Relaxed surfaces of SiTeAl2 (Pna21)

Miller indices refer to the conventional cell with roughly a = 7.3 Å, b = 8.4 Å, c = 6.9 Å. A slab's termination, or an adsorbate's site, needn't be the most stable one. Unless it was free, the lattice is the bulk crystal's, which may come from another functional.

A (320) slab (40 Al, 20 Si and 20 Te atoms), relaxed in r2SCAN with the first 32 atoms held:
80
Lattice="6.9308 0 0 0 29.0693 0 0 0 24.8072" pbc="T T F"
Al 2.417 24.948 11.143
Al 6.208 22.555 11.168
Si 3.454 0.618 11.324
Al 2.417 2.814 11.335
Si 3.454 7.869 11.334
Te 3.46 15.149 11.338
Al 2.743 17.804 11.329
Te 3.46 22.417 11.337
Al 5.882 0.853 11.368
Si 6.92 3.05 11.378
Te 6.925 10.32 11.366
Al 6.208 14.933 11.373
Te 6.925 17.589 11.365
Si 6.92 24.868 11.369
Al 2.743 10.182 11.535
Al 5.882 7.789 11.56
Al 2.417 6.783 13.243
Al 6.208 4.39 13.268
Te 3.46 4.252 13.436
Si 3.454 11.522 13.424
Al 2.417 13.718 13.434
Si 3.454 18.773 13.434
Te 3.46 26.053 13.437
Al 2.743 28.708 13.429
Si 6.92 6.703 13.468
Al 5.882 11.758 13.468
Si 6.92 13.954 13.478
Te 6.925 21.224 13.466
Al 6.208 25.837 13.473
Te 6.925 28.493 13.465
Al 2.743 21.086 13.634
Al 5.882 18.693 13.659
Si 3.335 14.984 6.842
Te 3.382 22.373 6.986
Te 6.884 17.574 7.055
Te 6.807 24.943 7.063
Al 2.525 17.053 7.706
Al 5.497 15.38 7.76
Al 2.36 24.623 7.849
Al 5.878 22.61 7.859
Al 2.542 14.095 8.949
Te 3.343 4.152 9.021
Te 6.787 6.793 9.068
Te 6.815 28.603 9.129
Te 3.375 11.433 9.177
Si 0.061 14.077 9.173
Si 3.43 18.758 9.161
Al 5.876 18.861 9.184
Al 2.456 20.989 9.236
Si 3.502 26.14 9.232
Si 0.001 21.084 9.304
Al 5.951 26.066 9.507
Al 5.822 12.101 9.694
Al 2.379 28.189 9.819
Al 5.819 4.489 9.883
Al 2.34 6.419 9.857
Al 2.348 10.083 14.942
Al 5.987 15.69 14.92
Al 2.071 17.377 14.857
Al 5.489 22.91 15.184
Si 3.435 0.625 15.53
Te 3.416 15.112 15.504
Te 6.844 3.031 15.553
Te 3.419 7.789 15.591
Te 6.808 10.349 15.626
Al 2.454 24.456 15.612
Si 0.004 24.815 15.567
Al 6.296 7.612 15.664
Si 6.811 17.758 15.718
Si 3.313 22.201 15.696
Al 5.858 0.43 15.942
Al 2.69 2.921 15.915
Al 2.072 28.247 16.946
Al 5.988 26.53 17.003
Al 5.521 4.92 17.23
Al 1.901 5.877 17.303
Te 3.415 26.016 17.595
Si 3.367 4.105 17.882
Si 6.746 6.875 17.902
Si 6.841 28.554 17.924
